Relaxed structures: P-4m2 Ga2AsP(100) [zincblende (110)] on Fd-3m Si(100)

2 cells of Ga2AsP(100) on 3 of Si(100), with [010] along [011]; the film is strained by +3.6% and −1.8% in the plane and −0.8% along its normal. The learned potential PET-MAD placed the film on the substrate, for up to three pairs of terminations. DFT then relaxed up to 6 Å on each side of the interface, with the rest of the substrate held and the rest of the film rigid, and the same atoms of each slab alone.

The interface (12 As, 24 Ga, 6 H, 12 P and 51 Si atoms), relaxed in r2SCAN+rVV10:
105
Lattice="3.8403 0 0 0 11.5209 0 0 0 60.48" pbc="T T F"
H 1.923 1.66 7.164
H 1.923 5.5 7.164
H 1.923 9.34 7.164
H 1.915 3.691 8.314
H 1.915 7.531 8.314
H 1.915 11.371 8.314
Si 1.92 2.223 8.538
Si 1.92 6.063 8.538
Si 1.92 9.904 8.538
Si 3.839 1.896 9.829
Si 3.839 5.736 9.829
Si 3.839 9.576 9.829
Si 0 3.818 11.185
Si 0 7.658 11.185
Si 0 11.498 11.185
Si 1.92 0.002 12.541
Si 1.92 3.842 12.541
Si 1.92 7.683 12.541
Si 1.92 1.92 13.896
Si 1.92 5.76 13.896
Si 1.92 9.601 13.896
Si 0 1.92 15.254
Si 0 5.76 15.254
Si 0 9.601 15.254
Si 0 0 16.611
Si 0 3.84 16.611
Si 0 7.681 16.611
Si 1.92 0 17.969
Si 1.92 3.84 17.969
Si 1.92 7.681 17.969
Si 1.92 1.92 19.327
Si 1.92 5.76 19.327
Si 1.92 9.601 19.327
Si 0 1.92 20.685
Si 0 5.76 20.685
Si 0 9.601 20.685
Si 0 0 22.042
Si 0 3.84 22.042
Si 0 7.681 22.042
Si 1.92 0 23.4
Si 1.92 3.84 23.4
Si 1.92 7.681 23.4
Si 1.92 1.92 24.758
Si 1.92 5.76 24.758
Si 1.92 9.601 24.758
Si 3.82 5.753 26.108
Si 0.02 9.606 26.105
Si 3.838 1.919 26.154
Si 0.026 7.674 27.432
Si 3.683 3.87 27.513
Si 0.121 11.494 27.5
Si 1.953 7.735 28.77
Si 1.726 3.877 28.909
Si 2.066 11.441 28.873
Si 2.033 1.907 30.111
Si 1.979 5.87 30.189
Si 1.857 9.533 30.264
Ga 3.751 8.978 31.536
As 0.111 6.399 31.59
As 0.838 0.844 31.981
Ga 2.9 2.363 32.232
Ga 0.701 5.263 33.773
P 3.32 9.63 33.827
P 2.661 3.896 33.921
Ga 1.406 10.995 33.915
As 1.079 6.747 35.702
Ga 3.036 8.246 35.731
As 1.033 1.002 35.778
Ga 2.911 2.478 35.81
P 2.975 3.874 37.694
Ga 1.056 5.278 37.696
P 2.975 9.635 37.694
Ga 1.056 11.038 37.696
As 1.053 0.994 39.636
Ga 2.974 2.483 39.634
As 1.053 6.755 39.636
Ga 2.974 8.244 39.634
P 2.975 3.874 41.573
Ga 1.056 5.278 41.576
P 2.975 9.635 41.573
Ga 1.056 11.038 41.576
As 1.053 0.994 43.515
Ga 2.974 2.483 43.513
As 1.053 6.755 43.515
Ga 2.974 8.244 43.513
P 2.975 3.874 45.453
Ga 1.056 5.278 45.455
P 2.975 9.635 45.453
Ga 1.056 11.038 45.455
As 1.053 0.994 47.395
Ga 2.974 2.483 47.393
As 1.053 6.755 47.395
Ga 2.974 8.244 47.393
P 2.974 3.857 49.33
Ga 1.055 5.266 49.324
P 2.974 9.618 49.33
Ga 1.055 11.026 49.324
As 1.051 1.007 51.277
Ga 2.973 2.496 51.313
As 1.051 6.767 51.277
Ga 2.973 8.256 51.313
Ga 1.048 4.9 52.795
Ga 1.048 10.661 52.795
P 2.968 3.731 53.343
P 2.968 9.492 53.343

The strained slab of P-4m2 Ga2AsP(100) [zincblende (110)] alone (12 As, 24 Ga and 12 P atoms), relaxed in r2SCAN+rVV10:
48
Lattice="3.8403 0 0 0 11.5209 0 0 0 35.84" pbc="T T F"
As 1.053 0.855 7.057
As 1.054 6.615 7.058
Ga 2.973 2.068 7.808
Ga 2.974 7.828 7.809
Ga 1.057 5.281 9.142
Ga 1.056 11.042 9.142
P 2.977 3.883 9.276
P 2.977 9.644 9.276
As 1.057 0.966 11.161
Ga 2.977 2.474 11.219
As 1.057 6.727 11.161
Ga 2.977 8.234 11.219
P 2.976 3.872 13.131
Ga 1.057 5.275 13.133
P 2.976 9.632 13.131
Ga 1.057 11.035 13.133
As 1.054 0.991 15.073
Ga 2.975 2.481 15.071
As 1.054 6.752 15.073
Ga 2.975 8.241 15.071
P 2.976 3.872 17.011
Ga 1.057 5.275 17.013
P 2.976 9.632 17.011
Ga 1.057 11.035 17.013
As 1.054 0.991 18.953
Ga 2.975 2.481 18.951
As 1.054 6.752 18.953
Ga 2.975 8.241 18.951
P 2.976 3.872 20.89
Ga 1.057 5.275 20.892
P 2.976 9.632 20.89
Ga 1.057 11.035 20.892
As 1.054 0.991 22.832
Ga 2.975 2.481 22.83
As 1.054 6.752 22.832
Ga 2.975 8.241 22.83
P 2.975 3.854 24.767
Ga 1.057 5.263 24.761
P 2.975 9.615 24.767
Ga 1.057 11.024 24.761
As 1.053 1.004 26.715
As 1.053 6.765 26.715
Ga 2.974 2.493 26.75
Ga 2.974 8.254 26.75
Ga 1.05 4.897 28.232
Ga 1.05 10.658 28.232
P 2.969 3.729 28.78
P 2.969 9.489 28.78

The interface (12 As, 24 Ga, 6 H, 12 P and 51 Si atoms), relaxed in r2SCAN+rVV10:
105
Lattice="3.8403 0 0 0 11.5209 0 0 0 60.48" pbc="T T F"
H 1.923 1.66 7.039
H 1.923 5.5 7.039
H 1.923 9.34 7.039
H 1.915 3.691 8.189
H 1.915 7.531 8.189
H 1.915 11.371 8.189
Si 1.92 2.223 8.413
Si 1.92 6.063 8.413
Si 1.92 9.904 8.413
Si 3.839 1.896 9.704
Si 3.839 5.736 9.704
Si 3.839 9.576 9.704
Si 0 3.818 11.061
Si 0 7.658 11.061
Si 0 11.498 11.061
Si 1.92 0.002 12.417
Si 1.92 3.842 12.417
Si 1.92 7.683 12.417
Si 1.92 1.92 13.771
Si 1.92 5.76 13.771
Si 1.92 9.601 13.771
Si 0 1.92 15.129
Si 0 5.76 15.129
Si 0 9.601 15.129
Si 0 0 16.487
Si 0 3.84 16.487
Si 0 7.681 16.487
Si 1.92 0 17.845
Si 1.92 3.84 17.845
Si 1.92 7.681 17.845
Si 1.92 1.92 19.202
Si 1.92 5.76 19.202
Si 1.92 9.601 19.202
Si 0 1.92 20.56
Si 0 5.76 20.56
Si 0 9.601 20.56
Si 0 0 21.918
Si 0 3.84 21.918
Si 0 7.681 21.918
Si 1.92 0 23.276
Si 1.92 3.84 23.276
Si 1.92 7.681 23.276
Si 1.92 1.92 24.633
Si 1.92 5.76 24.633
Si 1.92 9.601 24.633
Si 0.017 1.951 26.022
Si 0.003 5.764 25.976
Si 3.823 9.576 25.989
Si 0.015 11.502 27.322
Si 0.157 3.904 27.391
Si 3.666 7.649 27.359
Si 1.706 7.594 28.742
Si 1.94 11.432 28.683
Si 2.114 3.94 28.782
Si 2.116 1.893 29.856
Si 1.96 9.541 30.073
Si 1.514 5.712 30.312
Ga 0.105 8.953 31.618
Ga 0.369 3.887 31.892
P 2.259 2.36 32.012
P 2.099 7.236 31.97
As 0.202 10.533 33.612
Ga 2.137 0.557 33.704
As 0.22 4.872 34.082
Ga 2.137 6.296 34.09
P 2.13 1.857 35.747
Ga 0.217 9.196 35.72
Ga 0.211 3.239 35.835
P 2.139 7.811 35.852
Ga 2.134 0.555 37.724
As 0.213 4.826 37.725
Ga 2.134 6.316 37.724
As 0.213 10.586 37.725
P 2.135 1.946 39.663
Ga 0.216 3.349 39.665
P 2.135 7.706 39.663
Ga 0.216 9.11 39.665
Ga 2.134 0.555 41.603
As 0.213 4.826 41.605
Ga 2.134 6.316 41.603
As 0.213 10.586 41.605
P 2.135 1.946 43.543
Ga 0.216 3.349 43.545
P 2.135 7.706 43.543
Ga 0.216 9.11 43.545
Ga 2.134 0.555 45.483
As 0.213 4.826 45.484
Ga 2.134 6.316 45.483
As 0.213 10.586 45.484
P 2.135 1.946 47.422
Ga 0.216 3.349 47.424
P 2.135 7.706 47.422
Ga 0.216 9.11 47.424
Ga 2.136 0.541 49.335
Ga 2.136 6.301 49.335
As 0.214 4.795 49.389
As 0.214 10.555 49.389
P 2.133 1.956 51.27
P 2.133 7.716 51.27
Ga 0.216 3.354 51.41
Ga 0.216 9.115 51.41
Ga 2.128 0.147 52.757
Ga 2.128 5.908 52.757
As 0.207 4.687 53.495
As 0.207 10.448 53.495

The strained slab of P-4m2 Ga2AsP(100) [zincblende (110)] alone (12 As, 24 Ga and 12 P atoms), relaxed in r2SCAN+rVV10:
48
Lattice="3.8403 0 0 0 11.5209 0 0 0 35.84" pbc="T T F"
P 2.144 1.814 7.058
P 2.144 7.574 7.058
Ga 0.224 2.979 7.614
Ga 0.224 8.739 7.614
Ga 2.146 0.586 9.088
As 0.226 4.855 9.121
Ga 2.146 6.346 9.088
As 0.226 10.615 9.12
P 2.146 1.941 11.07
Ga 0.226 3.344 11.076
P 2.146 7.702 11.07
Ga 0.226 9.105 11.076
Ga 2.147 0.563 13.008
As 0.226 4.834 13.01
Ga 2.147 6.324 13.008
As 0.226 10.595 13.01
P 2.148 1.954 14.948
P 2.148 7.715 14.948
Ga 0.229 3.357 14.95
Ga 0.229 9.118 14.95
Ga 2.147 0.563 16.888
As 0.226 4.834 16.89
Ga 2.147 6.324 16.888
As 0.226 10.595 16.89
P 2.148 1.954 18.828
Ga 0.229 3.357 18.83
P 2.148 7.715 18.828
Ga 0.229 9.118 18.83
Ga 2.147 0.563 20.768
As 0.226 4.834 20.77
Ga 2.147 6.324 20.768
As 0.226 10.595 20.77
P 2.148 1.954 22.707
Ga 0.229 3.357 22.709
P 2.148 7.715 22.707
Ga 0.229 9.118 22.709
Ga 2.148 0.549 24.62
Ga 2.148 6.309 24.62
As 0.227 4.803 24.674
As 0.227 10.563 24.674
P 2.145 1.964 26.555
P 2.145 7.724 26.555
Ga 0.228 3.363 26.695
Ga 0.228 9.123 26.695
Ga 2.14 0.155 28.042
Ga 2.14 5.916 28.042
As 0.219 4.695 28.78
As 0.219 10.456 28.78
